Relaxed point defects in YMoN2 (Pnma)

Each is one defect in a periodic cell, named by the atoms that it adds and removes. Nearby atoms may have rearranged, and its site needn't be the most stable one. Unless it was free, the lattice is the bulk crystal's, which may come from another functional.

O in place of one N atom (Mo24N47OY24), relaxed in r2SCAN:
96
Lattice="-5.7046 -9.5689 0 0 -19.1378 0 11.4093 9.5689 10.5476" pbc="T T T"
N -1.347 -18.339 0.081
N -1.362 -15.143 0.072
N -1.363 -11.951 0.069
N -1.363 -8.77 0.068
N -1.363 -5.589 0.069
N -1.362 -2.397 0.072
Mo -2.48 -23.125 0.968
Mo -2.475 -19.94 0.979
Mo -2.475 -16.738 0.979
Mo -2.48 -13.553 0.968
Mo -2.48 -10.363 0.97
Mo -2.48 -7.177 0.97
Y 0.452 -15.147 1.548
Y 0.452 -11.959 1.55
Y 0.453 -8.77 1.549
Y 0.452 -5.581 1.55
Y 0.452 -2.393 1.548
Y 0.457 -18.339 1.551
N -0.937 -19.937 2.64
N -0.937 -16.741 2.64
N 1.916 -16.747 2.639
N -0.934 -13.552 2.64
N 1.915 -13.557 2.634
N -0.938 -10.363 2.64
N 1.911 -10.367 2.635
N -0.938 -7.177 2.641
N 1.911 -7.173 2.635
N -0.934 -3.988 2.64
N 1.915 -3.984 2.634
N 1.915 -0.793 2.639
Y 3.295 -15.15 3.724
Y 3.291 -11.964 3.725
Y 3.285 -8.77 3.717
Y 3.291 -5.576 3.725
Y 3.295 -2.391 3.724
Y 3.292 0.799 3.73
Mo 0.356 -19.932 4.301
Mo 0.356 -16.746 4.301
Mo 0.359 -13.556 4.308
Mo 0.355 -10.366 4.309
Mo 0.355 -7.174 4.309
Mo 0.359 -3.984 4.308
N 1.464 -18.339 5.238
N 1.472 -15.153 5.2
N 1.473 -11.96 5.202
N 1.47 -8.77 5.201
N 1.473 -5.58 5.202
N 1.472 -2.387 5.199
N 4.223 -13.553 5.348
N 4.213 -10.364 5.336
N 4.213 -7.176 5.336
N 4.223 -3.987 5.348
N 4.22 -16.744 5.352
N 4.22 -0.796 5.352
Mo 5.338 -15.146 6.245
Mo 5.332 -11.951 6.239
Mo 5.296 -8.77 6.204
Mo 5.332 -5.59 6.239
Mo 5.338 -2.394 6.245
Mo 5.341 0.799 6.247
Y 2.418 -19.944 6.817
Y 2.418 -16.734 6.817
Y 2.405 -13.555 6.823
Y 2.402 -10.367 6.821
Y 2.402 -7.173 6.821
Y 2.405 -3.985 6.823
N 3.764 -18.339 7.923
N 3.793 -15.152 7.912
N 6.648 -15.146 7.912
N 3.795 -11.958 7.912
N 6.645 -11.934 7.908
N 3.827 -8.77 7.9
O 6.644 -8.77 7.932
N 3.795 -5.583 7.912
N 6.645 -5.606 7.908
N 3.793 -2.389 7.912
N 6.649 -2.394 7.912
N 6.65 0.799 7.912
Y 5.279 -16.739 9.002
Y 5.269 -13.552 8.997
Y 5.25 -10.378 9.007
Y 5.25 -7.162 9.007
Y 5.269 -3.988 8.997
Y 5.279 -0.801 9.002
Mo 8.208 -11.956 9.584
Mo 8.259 -8.77 9.623
Mo 8.208 -5.584 9.584
Mo 8.2 -2.391 9.58
Mo 8.203 0.799 9.579
Mo 8.2 3.988 9.58
N 7.09 -16.745 10.477
N 7.089 -13.551 10.472
N 7.097 -10.357 10.462
N 7.097 -7.183 10.461
N 7.089 -3.989 10.472
N 7.09 -0.795 10.477

H in place of one N atom (HMo24N47Y24), relaxed in r2SCAN:
96
Lattice="-5.7046 -9.5689 0 0 -19.1378 0 11.4093 9.5689 10.5476" pbc="T T T"
N -1.346 -18.339 0.08
N -1.365 -15.144 0.066
N -1.368 -11.948 0.068
N -1.362 -8.77 0.06
N -1.368 -5.592 0.068
N -1.365 -2.396 0.066
Mo -2.483 -23.122 0.965
Mo -2.479 -19.944 0.973
Mo -2.479 -16.734 0.973
Mo -2.483 -13.555 0.965
Mo -2.482 -10.358 0.969
Mo -2.482 -7.182 0.969
Y 0.46 -18.339 1.55
Y 0.45 -15.147 1.547
Y 0.451 -8.77 1.549
Y 0.45 -2.393 1.547
Y 0.451 -11.962 1.553
Y 0.451 -5.578 1.553
N -0.939 -19.941 2.637
N 1.917 -16.75 2.638
N -0.939 -16.737 2.637
N 1.913 -13.561 2.63
N -0.936 -13.549 2.635
N -0.942 -10.359 2.635
N 1.904 -10.369 2.636
N -0.942 -7.181 2.635
N 1.904 -7.171 2.636
N -0.936 -3.991 2.635
N 1.913 -3.979 2.63
N 1.917 -0.79 2.638
Y 3.294 -15.149 3.717
Y 3.287 -11.966 3.719
Y 3.28 -8.77 3.704
Y 3.287 -5.574 3.719
Y 3.294 -2.391 3.717
Y 3.279 0.799 3.736
Mo 0.343 -19.944 4.293
Mo 0.343 -16.734 4.293
Mo 0.361 -13.555 4.306
Mo 0.357 -10.367 4.304
Mo 0.357 -7.174 4.304
Mo 0.361 -3.985 4.306
N 1.47 -15.15 5.199
N 1.473 -11.957 5.203
N 1.469 -8.77 5.197
N 1.473 -5.583 5.203
N 1.47 -2.39 5.2
N 1.43 -18.339 5.316
N 4.222 -16.743 5.34
N 4.224 -13.555 5.347
N 4.192 -10.402 5.324
N 4.193 -7.138 5.324
N 4.224 -3.985 5.347
N 4.222 -0.797 5.34
Mo 5.206 -8.77 6.123
Mo 5.336 -15.144 6.242
Mo 5.331 -11.961 6.241
Mo 5.332 -5.579 6.241
Mo 5.336 -2.396 6.242
Mo 5.339 0.799 6.243
Y 2.453 -19.97 6.797
Y 2.452 -16.708 6.797
Y 2.404 -13.551 6.823
Y 2.399 -10.376 6.818
Y 2.399 -7.164 6.818
Y 2.404 -3.989 6.823
N 3.754 -18.339 7.899
N 3.802 -15.149 7.903
N 6.648 -15.146 7.912
N 3.795 -11.962 7.913
N 6.645 -11.927 7.914
N 3.909 -8.77 7.87
N 3.795 -5.578 7.913
N 6.645 -5.613 7.914
N 3.802 -2.391 7.903
N 6.648 -2.394 7.912
N 6.662 0.799 7.909
H 6.831 -8.77 8.222
Y 5.278 -16.74 8.999
Y 5.267 -13.559 8.995
Y 5.236 -10.41 9.04
Y 5.236 -7.13 9.04
Y 5.267 -3.981 8.995
Y 5.278 -0.8 8.999
Mo 8.204 -11.952 9.576
Mo 8.251 -8.77 9.614
Mo 8.204 -5.588 9.576
Mo 8.193 -2.391 9.581
Mo 8.206 0.799 9.573
Mo 8.193 3.989 9.581
N 7.089 -16.747 10.475
N 7.086 -13.548 10.471
N 7.097 -10.358 10.461
N 7.097 -7.182 10.461
N 7.086 -3.993 10.471
N 7.089 -0.793 10.475

F in place of one N atom (FMo24N47Y24), relaxed in r2SCAN:
96
Lattice="-5.7046 -9.5689 0 0 -19.1378 0 11.4093 9.5689 10.5476" pbc="T T T"
N -1.326 -18.34 0.091
N -1.36 -15.138 0.067
N -1.369 -11.953 0.069
N -1.367 -8.771 0.059
N -1.369 -5.59 0.069
N -1.36 -2.405 0.067
Mo -2.483 -23.123 0.965
Mo -2.469 -19.955 0.989
Mo -2.469 -16.725 0.989
Mo -2.483 -13.558 0.965
Mo -2.485 -10.362 0.971
Mo -2.485 -7.181 0.971
Y 0.45 -15.145 1.549
Y 0.455 -8.771 1.548
Y 0.45 -2.398 1.549
Y 0.461 -18.34 1.557
Y 0.452 -11.961 1.554
Y 0.452 -5.582 1.554
N -0.939 -19.945 2.637
N 1.914 -16.75 2.644
N -0.939 -16.736 2.637
N -0.937 -13.55 2.635
N 1.91 -13.56 2.634
N -0.941 -10.361 2.635
N 1.904 -10.371 2.635
N -0.941 -7.182 2.635
N 1.904 -7.171 2.635
N -0.937 -3.993 2.635
N 1.91 -3.983 2.634
N 1.914 -0.793 2.644
Y 3.294 -15.149 3.713
Y 3.286 -11.97 3.72
Y 3.274 -8.771 3.705
Y 3.286 -5.573 3.72
Y 3.294 -2.394 3.713
Y 3.284 0.797 3.728
Mo 0.344 -19.939 4.292
Mo 0.344 -16.742 4.292
Mo 0.359 -13.557 4.307
Mo 0.353 -10.37 4.307
Mo 0.353 -7.173 4.307
Mo 0.359 -3.986 4.307
N 1.469 -15.151 5.197
N 1.47 -11.961 5.204
N 1.464 -8.771 5.2
N 1.47 -5.582 5.204
N 1.469 -2.392 5.197
N 1.437 -18.34 5.294
N 4.222 -16.744 5.34
N 4.221 -13.553 5.345
N 4.189 -10.383 5.317
N 4.189 -7.16 5.317
N 4.221 -3.99 5.345
N 4.222 -0.799 5.34
Mo 5.222 -8.771 6.141
Mo 5.336 -15.142 6.244
Mo 5.325 -11.952 6.232
Mo 5.325 -5.591 6.232
Mo 5.336 -2.401 6.244
Mo 5.338 0.797 6.247
Y 2.463 -19.982 6.784
Y 2.463 -16.699 6.784
Y 2.4 -13.553 6.825
Y 2.393 -10.374 6.819
Y 2.393 -7.169 6.819
Y 2.4 -3.99 6.825
N 3.727 -18.34 7.923
N 3.799 -15.149 7.906
N 6.649 -15.145 7.916
N 3.79 -11.963 7.91
N 6.639 -11.903 7.908
N 3.879 -8.771 7.877
N 3.79 -5.58 7.91
N 6.639 -5.64 7.908
N 3.799 -2.394 7.906
N 6.649 -2.398 7.916
N 6.652 0.797 7.915
F 6.657 -8.771 8.01
Y 5.286 -16.735 9.003
Y 5.268 -13.557 8.991
Y 5.202 -10.42 9.042
Y 5.202 -7.123 9.042
Y 5.268 -3.986 8.991
Y 5.286 -0.808 9.003
Mo 8.21 -11.951 9.585
Mo 8.21 -5.592 9.585
Mo 8.188 -2.395 9.582
Mo 8.195 0.797 9.578
Mo 8.188 3.99 9.582
Mo 8.31 -8.771 9.665
N 7.103 -10.347 10.448
N 7.103 -7.196 10.448
N 7.086 -16.745 10.48
N 7.086 -13.545 10.471
N 7.086 -3.998 10.471
N 7.086 -0.798 10.48

B in place of one N atom (BMo24N47Y24), relaxed in r2SCAN:
96
Lattice="-5.7046 -9.5689 0 0 -19.1378 0 11.4093 9.5689 10.5476" pbc="T T T"
N -1.366 -18.339 0.079
N -1.369 -15.147 0.069
N -1.367 -11.964 0.077
N -1.367 -8.77 0.074
N -1.367 -5.576 0.077
N -1.369 -2.393 0.069
Mo -2.48 -23.123 0.974
Mo -2.476 -19.938 0.971
Mo -2.476 -16.74 0.971
Mo -2.479 -13.555 0.974
Mo -2.483 -10.374 0.966
Mo -2.483 -7.166 0.966
Y 0.453 -15.129 1.525
Y 0.453 -2.411 1.525
Y 0.458 -18.339 1.551
Y 0.456 -11.954 1.554
Y 0.458 -8.77 1.553
Y 0.456 -5.586 1.554
N -0.928 -19.936 2.623
N -0.928 -16.742 2.623
N 1.933 -16.704 2.619
N -0.935 -13.552 2.641
N 1.922 -13.543 2.634
N -0.928 -10.366 2.633
N 1.926 -10.36 2.642
N -0.927 -7.174 2.633
N 1.926 -7.18 2.642
N -0.935 -3.988 2.641
N 1.922 -3.997 2.634
N 1.933 -0.836 2.619
Y 3.304 -15.147 3.729
Y 3.298 -11.96 3.731
Y 3.313 -8.77 3.728
Y 3.298 -5.581 3.731
Y 3.304 -2.394 3.729
Y 3.327 0.799 3.677
Mo 0.382 -20.057 4.266
Mo 0.382 -16.621 4.266
Mo 0.359 -13.526 4.305
Mo 0.366 -10.359 4.31
Mo 0.366 -7.181 4.31
Mo 0.359 -4.014 4.305
B 1.235 -18.339 5.026
N 1.463 -15.105 5.195
N 1.478 -11.95 5.204
N 1.485 -8.77 5.202
N 1.478 -5.59 5.204
N 1.463 -2.435 5.196
N 4.221 -16.756 5.346
N 4.221 -0.784 5.346
N 4.226 -13.561 5.357
N 4.254 -10.359 5.357
N 4.254 -7.181 5.357
N 4.226 -3.979 5.357
Mo 5.338 -15.159 6.247
Mo 5.338 -2.381 6.247
Mo 5.342 0.799 6.24
Mo 5.336 -11.981 6.267
Mo 5.262 -8.77 6.35
Mo 5.336 -5.559 6.267
Y 2.408 -13.543 6.827
Y 2.405 -10.37 6.823
Y 2.405 -7.17 6.823
Y 2.408 -3.997 6.827
Y 2.414 -19.958 6.851
Y 2.414 -16.719 6.852
N 3.78 -18.339 7.91
N 6.646 -15.157 7.915
N 3.791 -15.148 7.906
N 3.794 -11.96 7.919
N 6.66 -11.97 7.928
N 3.793 -8.77 7.924
N 6.642 -8.77 7.916
N 3.794 -5.58 7.919
N 6.659 -5.57 7.928
N 3.791 -2.392 7.906
N 6.646 -2.383 7.915
N 6.645 0.799 7.907
Y 5.265 -16.746 9.001
Y 5.267 -13.56 9.001
Y 5.273 -10.38 9.023
Y 5.273 -7.16 9.023
Y 5.267 -3.98 9.001
Y 5.265 -0.794 9.001
Mo 8.197 -11.966 9.586
Mo 8.197 -8.77 9.586
Mo 8.197 -5.574 9.586
Mo 8.202 -2.392 9.58
Mo 8.197 0.799 9.589
Mo 8.202 3.989 9.58
N 7.086 -16.74 10.474
N 7.088 -13.553 10.474
N 7.092 -10.367 10.483
N 7.092 -7.173 10.483
N 7.088 -3.987 10.474
N 7.086 -0.8 10.474

S in place of one N atom (Mo24N47SY24), relaxed in r2SCAN:
96
Lattice="-5.7046 -9.5689 0 0 -19.1378 0 11.4093 9.5689 10.5476" pbc="T T T"
N -1.321 -18.339 0.105
N -1.37 -15.143 0.073
N -1.39 -11.981 0.093
N -1.388 -8.77 0.078
N -1.39 -5.559 0.093
N -1.37 -2.397 0.073
Mo -2.495 -23.115 0.973
Mo -2.466 -19.955 0.997
Mo -2.466 -16.723 0.997
Mo -2.495 -13.563 0.973
Mo -2.502 -10.365 0.975
Mo -2.502 -7.175 0.975
Y 0.444 -15.141 1.544
Y 0.451 -8.77 1.549
Y 0.444 -2.399 1.544
Y 0.455 -18.339 1.553
Y 0.448 -11.959 1.561
Y 0.448 -5.581 1.561
N -0.936 -19.944 2.633
N -0.936 -16.734 2.633
N 1.916 -16.739 2.637
N -0.937 -13.553 2.64
N 1.911 -13.557 2.636
N -0.935 -10.362 2.636
N 1.915 -10.369 2.644
N -0.935 -7.178 2.636
N 1.915 -7.171 2.644
N -0.937 -3.987 2.64
N 1.911 -3.983 2.636
N 1.916 -0.801 2.637
Y 3.307 -15.145 3.714
Y 3.297 -11.969 3.729
Y 3.28 -8.77 3.709
Y 3.297 -5.571 3.729
Y 3.306 -2.395 3.714
Y 3.3 0.799 3.718
Mo 0.353 -19.948 4.277
Mo 0.353 -16.73 4.277
Mo 0.37 -13.559 4.304
Mo 0.377 -10.369 4.305
Mo 0.378 -7.171 4.305
Mo 0.37 -3.981 4.304
N 1.439 -18.339 5.178
N 1.486 -15.144 5.192
N 1.486 -11.963 5.202
N 1.488 -8.77 5.2
N 1.486 -5.577 5.202
N 1.486 -2.396 5.192
N 4.254 -16.741 5.323
N 4.202 -10.4 5.316
N 4.202 -7.14 5.316
N 4.254 -0.799 5.324
N 4.238 -13.552 5.351
N 4.238 -3.988 5.351
Mo 5.239 -8.77 6.117
Mo 5.356 -15.138 6.242
Mo 5.351 -11.957 6.241
Mo 5.351 -5.584 6.241
Mo 5.356 -2.402 6.242
Mo 5.357 0.799 6.247
Y 2.511 -20.009 6.759
Y 2.511 -16.669 6.759
Y 2.409 -13.541 6.825
Y 2.402 -10.368 6.821
Y 2.402 -7.172 6.821
Y 2.409 -3.998 6.825
N 3.831 -18.339 7.917
N 3.804 -15.14 7.914
N 6.65 -15.148 7.914
N 3.783 -11.972 7.918
N 6.642 -11.956 7.911
N 3.782 -8.77 7.906
S 6.671 -8.77 7.933
N 3.783 -5.568 7.918
N 6.642 -5.584 7.911
N 3.804 -2.4 7.914
N 6.65 -2.392 7.914
N 6.655 0.799 7.91
Y 5.276 -16.745 9.003
Y 5.261 -13.568 8.998
Y 5.261 -3.972 8.998
Y 5.276 -0.796 9.003
Y 5.153 -10.451 9.075
Y 5.153 -7.089 9.075
Mo 8.193 -11.955 9.586
Mo 8.193 -5.585 9.586
Mo 8.174 -2.4 9.585
Mo 8.176 0.799 9.576
Mo 8.174 3.998 9.585
Mo 8.285 -8.77 9.681
N 7.073 -16.74 10.482
N 7.074 -13.54 10.48
N 7.101 -10.368 10.489
N 7.101 -7.172 10.489
N 7.074 -4 10.48
N 7.073 -0.8 10.482
